Relaxed structures from a DFT study of these cases:
- the reaction Zn(NH3)* + 2 F* → Zn vacancy + ZnF2(NH3)(g) at a top Zn atom (originally bonded to 4 F and 1 O) on fluorinated wurtzite ZnO(10-10), with 11.9 F per nm²
- a top Zn atom (originally bonded to 4 F and 1 O) carrying 1 NH3 on fluorinated wurtzite ZnO(10-10), with 11.9 F per nm²
- the reaction Zn* + 2 F* + NH3(g) → Zn vacancy + ZnF2(NH3)(g) at a top Zn atom (originally bonded to 4 F and 1 O) on fluorinated wurtzite ZnO(10-10), with 11.9 F per nm²
- the reaction Zn* + 2 F* → Zn vacancy + ZnF2(g) at a top Zn atom (originally bonded to 4 F and 1 O) on fluorinated wurtzite ZnO(10-10), with 11.9 F per nm²
- the reaction Zn* + NH3(g) → Zn(NH3)* at a top Zn atom (originally bonded to 4 F and 1 O) on fluorinated wurtzite ZnO(10-10), with 11.9 F per nm²

They can include metastable forms and reference structures, such as a clean host or a free molecule. Learned potentials proposed many of the starting structures, and made any amorphous part.

A slab (F32H3NO48Zn64), relaxed in r2SCAN+rVV10 with the first 72 atoms held:
148
Lattice="12.232 0 0 -5.4269 10.9622 0 0 0 32.5" pbc="T T F"
F 7.604 2.604 6
F 3.189 5.344 6
F -1.225 8.085 6
F 6.592 10.825 6
F 5.708 0.108 6.566
F 1.293 2.848 6.566
F 9.11 5.589 6.566
F 4.696 8.329 6.566
Zn 0.763 1.065 7.164
Zn 8.58 3.806 7.164
Zn 4.166 6.546 7.164
Zn -0.249 9.287 7.164
Zn 6.806 1.475 7.353
Zn 2.391 4.216 7.353
Zn -2.023 6.957 7.353
Zn 5.794 9.697 7.353
O 2.419 0.333 7.753
O 10.237 3.073 7.753
O 5.822 5.814 7.753
O 1.407 8.554 7.753
F 8.484 0.379 7.923
F 4.069 3.119 7.923
F -0.345 5.86 7.923
F 7.472 8.6 7.923
O 11.643 0.29 8.563
Zn 10.093 1.431 8.645
O 7.228 3.031 8.563
Zn 5.678 4.171 8.645
O 2.813 5.771 8.563
Zn 1.264 6.912 8.645
O -1.601 8.512 8.563
Zn -3.151 9.652 8.645
Zn 3.641 1.34 8.679
Zn -0.774 4.081 8.679
Zn 7.043 6.822 8.679
Zn 2.629 9.562 8.679
F 5.519 0.695 8.988
F 1.105 3.436 8.988
F 8.922 6.176 8.988
F 4.507 8.917 8.988
Zn 12.2 0.006 10.413
Zn 7.785 2.747 10.413
Zn 3.371 5.487 10.413
Zn -1.044 8.228 10.413
O 9.46 1.704 10.505
O 5.045 4.444 10.505
O 0.63 7.185 10.505
O -3.784 9.925 10.505
O 3.331 1.725 10.573
O -1.083 4.466 10.573
O 6.734 7.206 10.573
O 2.319 9.947 10.573
Zn 6.114 0.017 10.766
Zn 1.699 2.757 10.766
Zn -2.716 5.498 10.766
Zn 5.102 8.238 10.766
Zn 9.171 0.023 11.44
Zn 10.832 2.724 11.447
Zn 4.756 2.763 11.44
Zn 0.342 5.504 11.44
Zn 6.417 5.465 11.447
Zn -4.073 8.244 11.44
Zn 2.002 8.205 11.447
Zn -2.412 10.946 11.447
O 0.27 1.677 11.48
O 6.446 1.766 11.519
O 8.087 4.417 11.48
O 2.031 4.507 11.519
O -2.384 7.247 11.519
O 3.673 7.158 11.48
O -0.742 9.898 11.48
O 5.433 9.988 11.519
O 2.481 0.302 13.342
O 8.659 0.393 13.305
O 10.313 3.037 13.349
O 4.247 3.125 13.31
Zn 8.617 4.041 13.334
O 5.881 5.768 13.341
O -0.152 5.87 13.323
Zn 4.189 6.793 13.346
O 7.661 8.61 13.309
Zn -0.197 9.554 13.34
Zn 0.802 1.35 13.353
Zn 6.98 1.416 13.379
Zn 2.563 4.146 13.383
Zn -1.828 6.888 13.369
O 1.473 8.499 13.351
Zn 5.986 9.63 13.361
Zn 7.327 6.848 14.02
Zn 2.904 9.596 14.031
Zn 3.909 1.379 14.073
Zn -0.503 4.133 14.098
O 5.553 0.342 14.218
O 1.131 3.086 14.237
O 8.956 5.804 14.162
O 4.545 8.562 14.179
O 11.671 0.337 14.31
O 2.849 5.808 14.348
O -1.555 8.563 14.311
Zn 9.994 1.368 14.415
O 7.273 3.07 14.357
Zn 5.585 4.101 14.422
Zn -3.231 9.59 14.409
Zn 1.17 6.836 14.474
F 6.745 7.506 15.815
F 2.333 10.25 15.827
F 3.314 2.05 15.851
F -1.105 4.802 15.88
Zn 9.239 5.409 16.045
Zn 0.079 0.054 16.139
Zn 4.858 8.173 16.052
Zn 0.455 10.909 16.107
Zn 1.421 2.763 16.157
Zn 7.921 2.79 16.214
Zn 3.455 5.497 16.215
Zn -0.906 8.275 16.152
O 9.463 1.631 16.277
O 5.033 4.371 16.272
O 0.643 7.157 16.332
O -3.796 9.886 16.261
F -2.622 7.255 16.661
F 6.311 1.717 16.893
F 1.834 4.518 16.886
F 5.297 9.934 16.858
O 0.295 1.644 17.083
O 8.07 4.448 17.087
O 3.739 7.149 17.062
O -0.767 9.917 17.051
Zn 8.001 8.303 17.388
Zn 9.046 0.06 17.458
Zn 4.628 2.807 17.473
Zn 6.377 5.167 17.626
Zn 2.077 7.87 17.643
Zn -2.436 10.65 17.602
Zn 10.854 2.338 17.67
Zn 0.043 5.733 17.703
F 3.548 1.431 18.276
F -0.773 4.033 18.319
F 6.988 6.921 18.26
F 2.537 9.664 18.263
F 9.878 1.134 18.834
F 5.458 3.933 18.815
F -3.182 9.23 18.757
F 1.384 6.584 18.889
H -1.67 7.562 18.944
H -2.23 6.027 19.046
N -1.383 6.586 19.005
H -0.912 6.475 19.898

A slab (F32H3NO48Zn64), relaxed in r2SCAN+rVV10 with the first 72 atoms held:
148
Lattice="12.232 0 0 -5.4269 10.9622 0 0 0 32.5" pbc="T T F"
F 7.604 2.604 6
F 3.189 5.344 6
F -1.225 8.085 6
F 6.592 10.825 6
F 5.708 0.108 6.566
F 1.293 2.848 6.566
F 9.11 5.589 6.566
F 4.696 8.329 6.566
Zn 0.763 1.065 7.164
Zn 8.58 3.806 7.164
Zn 4.166 6.546 7.164
Zn -0.249 9.287 7.164
Zn 6.806 1.475 7.353
Zn 2.391 4.216 7.353
Zn -2.023 6.957 7.353
Zn 5.794 9.697 7.353
O 2.419 0.333 7.753
O 10.237 3.073 7.753
O 5.822 5.814 7.753
O 1.407 8.554 7.753
F 8.484 0.379 7.923
F 4.069 3.119 7.923
F -0.345 5.86 7.923
F 7.472 8.6 7.923
O 11.643 0.29 8.563
Zn 10.093 1.431 8.645
O 7.228 3.031 8.563
Zn 5.678 4.171 8.645
O 2.813 5.771 8.563
Zn 1.264 6.912 8.645
O -1.601 8.512 8.563
Zn -3.151 9.652 8.645
Zn 3.641 1.34 8.679
Zn -0.774 4.081 8.679
Zn 7.043 6.822 8.679
Zn 2.629 9.562 8.679
F 5.519 0.695 8.988
F 1.105 3.436 8.988
F 8.922 6.176 8.988
F 4.507 8.917 8.988
Zn 12.2 0.006 10.413
Zn 7.785 2.747 10.413
Zn 3.371 5.487 10.413
Zn -1.044 8.228 10.413
O 9.46 1.704 10.505
O 5.045 4.444 10.505
O 0.63 7.185 10.505
O -3.784 9.925 10.505
O 3.331 1.725 10.573
O -1.083 4.466 10.573
O 6.734 7.206 10.573
O 2.319 9.947 10.573
Zn 6.114 0.017 10.766
Zn 1.699 2.757 10.766
Zn -2.716 5.498 10.766
Zn 5.102 8.238 10.766
Zn 9.171 0.023 11.44
Zn 10.832 2.724 11.447
Zn 4.756 2.763 11.44
Zn 0.342 5.504 11.44
Zn 6.417 5.465 11.447
Zn -4.073 8.244 11.44
Zn 2.002 8.205 11.447
Zn -2.412 10.946 11.447
O 0.27 1.677 11.48
O 6.446 1.766 11.519
O 8.087 4.417 11.48
O 2.031 4.507 11.519
O -2.384 7.247 11.519
O 3.673 7.158 11.48
O -0.742 9.898 11.48
O 5.433 9.988 11.519
O 2.468 0.298 13.339
O 8.668 0.382 13.306
Zn 0.785 1.33 13.342
O 10.302 3.032 13.325
O 4.239 3.122 13.306
Zn 8.63 4.071 13.349
O 5.896 5.789 13.338
O -0.168 5.857 13.342
Zn 4.209 6.82 13.344
O 1.478 8.546 13.303
O 7.64 8.604 13.309
Zn 6.993 1.398 13.373
Zn 2.565 4.152 13.369
Zn -1.841 6.9 13.387
Zn -0.219 9.538 13.354
Zn 5.964 9.632 13.383
Zn 3.922 1.36 14.03
Zn -0.544 4.133 14.128
Zn 7.349 6.846 14.061
Zn 2.887 9.603 14.076
O 5.556 0.336 14.212
O 1.122 3.095 14.203
O 4.53 8.564 14.24
O 11.663 0.346 14.339
O 7.278 3.065 14.333
O 2.847 5.819 14.319
O 8.981 5.805 14.25
O -1.577 8.563 14.348
Zn 9.98 1.384 14.409
Zn 5.607 4.102 14.369
Zn 1.174 6.885 14.413
Zn -3.248 9.586 14.415
F 3.316 1.979 15.834
F 6.737 7.492 15.842
F 2.322 10.362 15.838
F -1.293 4.339 15.953
Zn 1.415 2.688 16.055
Zn 3.489 5.547 16.14
Zn 4.853 8.164 16.121
Zn 0.42 10.905 16.11
Zn 0.058 0.069 16.186
Zn 7.886 2.817 16.202
O 5.035 4.38 16.205
Zn 9.271 5.421 16.166
O 0.775 7.47 16.164
Zn -0.908 8.305 16.233
O 9.436 1.665 16.264
O -3.836 9.873 16.253
F 6.251 1.749 16.907
F -2.556 7.231 16.865
F 5.277 9.95 16.88
F 2.022 4.357 16.981
O 0.295 1.692 17.119
O 7.974 4.467 17.091
O -0.862 10.008 17.067
O 3.765 7.098 17.155
Zn 4.573 2.832 17.358
Zn 9.044 0.097 17.47
Zn 2.036 7.868 17.548
Zn 8.01 8.313 17.46
Zn 10.815 2.451 17.56
Zn 6.298 5.218 17.608
Zn -2.524 10.709 17.613
F 2.59 9.635 18.245
F 3.41 1.562 18.305
F 6.913 6.956 18.283
F -0.735 4.01 18.568
Zn 0.982 4.776 18.706
F 9.882 1.23 18.797
F 5.129 4.089 18.786
F -3.472 9.5 18.816
F 1.262 6.62 18.901
H 2.394 2.799 19.522
H 3.237 4.171 19.739
N 2.301 3.768 19.836
H 2.079 3.751 20.825

A slab (F32H3NO48Zn64), relaxed in r2SCAN+rVV10 with the first 72 atoms held:
148
Lattice="12.232 0 0 -5.4269 10.9622 0 0 0 32.5" pbc="T T F"
F 7.604 2.604 6
F 3.189 5.344 6
F -1.225 8.085 6
F 6.592 10.825 6
F 5.708 0.108 6.566
F 1.293 2.848 6.566
F 9.11 5.589 6.566
F 4.696 8.329 6.566
Zn 0.763 1.065 7.164
Zn 8.58 3.806 7.164
Zn 4.166 6.546 7.164
Zn -0.249 9.287 7.164
Zn 6.806 1.475 7.353
Zn 2.391 4.216 7.353
Zn -2.023 6.957 7.353
Zn 5.794 9.697 7.353
O 2.419 0.333 7.753
O 10.237 3.073 7.753
O 5.822 5.814 7.753
O 1.407 8.554 7.753
F 8.484 0.379 7.923
F 4.069 3.119 7.923
F -0.345 5.86 7.923
F 7.472 8.6 7.923
O 11.643 0.29 8.563
Zn 10.093 1.431 8.645
O 7.228 3.031 8.563
Zn 5.678 4.171 8.645
O 2.813 5.771 8.563
Zn 1.264 6.912 8.645
O -1.601 8.512 8.563
Zn -3.151 9.652 8.645
Zn 3.641 1.34 8.679
Zn -0.774 4.081 8.679
Zn 7.043 6.822 8.679
Zn 2.629 9.562 8.679
F 5.519 0.695 8.988
F 1.105 3.436 8.988
F 8.922 6.176 8.988
F 4.507 8.917 8.988
Zn 12.2 0.006 10.413
Zn 7.785 2.747 10.413
Zn 3.371 5.487 10.413
Zn -1.044 8.228 10.413
O 9.46 1.704 10.505
O 5.045 4.444 10.505
O 0.63 7.185 10.505
O -3.784 9.925 10.505
O 3.331 1.725 10.573
O -1.083 4.466 10.573
O 6.734 7.206 10.573
O 2.319 9.947 10.573
Zn 6.114 0.017 10.766
Zn 1.699 2.757 10.766
Zn -2.716 5.498 10.766
Zn 5.102 8.238 10.766
Zn 9.171 0.023 11.44
Zn 10.832 2.724 11.447
Zn 4.756 2.763 11.44
Zn 0.342 5.504 11.44
Zn 6.417 5.465 11.447
Zn -4.073 8.244 11.44
Zn 2.002 8.205 11.447
Zn -2.412 10.946 11.447
O 0.27 1.677 11.48
O 6.446 1.766 11.519
O 8.087 4.417 11.48
O 2.031 4.507 11.519
O -2.384 7.247 11.519
O 3.673 7.158 11.48
O -0.742 9.898 11.48
O 5.433 9.988 11.519
O 2.465 0.29 13.336
O 8.642 0.355 13.301
Zn 0.788 1.336 13.346
O 4.238 3.133 13.31
O -0.163 5.88 13.305
Zn 4.246 6.812 13.334
O 1.447 8.531 13.322
O 7.666 8.557 13.33
Zn -0.238 9.553 13.348
Zn 6.967 1.375 13.359
O 10.305 3.035 13.355
Zn 8.612 4.089 13.365
Zn 2.577 4.167 13.371
O 5.928 5.793 13.363
Zn -1.845 6.901 13.38
Zn 6.014 9.618 13.373
Zn 3.892 1.389 14.047
Zn 2.896 9.573 14.044
Zn -0.526 4.152 14.074
O 5.526 0.338 14.22
O 7.227 3.05 14.237
O 1.123 3.102 14.189
Zn 7.414 6.778 14.151
O 4.549 8.575 14.19
O 9.073 5.776 14.283
O 2.838 5.857 14.292
O 11.672 0.341 14.352
Zn 9.972 1.349 14.371
Zn 5.598 4.121 14.433
Zn 1.159 6.874 14.388
O -1.576 8.565 14.36
Zn -3.265 9.594 14.427
F 3.215 1.915 15.848
F 6.765 7.644 15.838
F -0.875 4.811 15.947
F 2.238 10.09 15.865
Zn 1.399 2.756 16.069
Zn 7.793 2.882 16.132
Zn 3.45 5.627 16.139
Zn 4.881 8.241 16.077
Zn 0.396 10.939 16.102
Zn 0.088 0.123 16.217
O 9.241 1.615 16.175
O 4.859 4.351 16.224
Zn -0.94 8.286 16.205
Zn 9.378 5.332 16.281
O 0.676 7.211 16.257
O -3.805 9.931 16.285
O 7.626 4.708 16.491
F 6.222 1.761 16.875
F 1.944 4.473 16.905
F -2.524 7.201 16.938
F 5.246 10.031 16.855
O 0.137 1.829 17.064
O 3.672 7.253 17.05
O -0.771 9.929 17.101
Zn 8.954 0.106 17.431
Zn 4.528 2.85 17.448
Zn 10.613 2.382 17.452
Zn 0.406 5.746 17.51
Zn 8.021 8.319 17.462
Zn 6.212 5.271 17.585
Zn 2.041 8.107 17.571
Zn -2.433 10.666 17.652
F 9.887 4.087 17.893
F 3.461 1.499 18.303
F 6.876 6.985 18.27
F 2.457 9.82 18.355
F 9.863 1.159 18.771
F 5.349 4.023 18.787
F -3.392 9.433 18.822
F 1.134 7.032 18.875
H 0.415 3.642 18.996
N 0.007 4.571 19.072
H -0.996 4.464 19.214
H 0.423 5.039 19.872
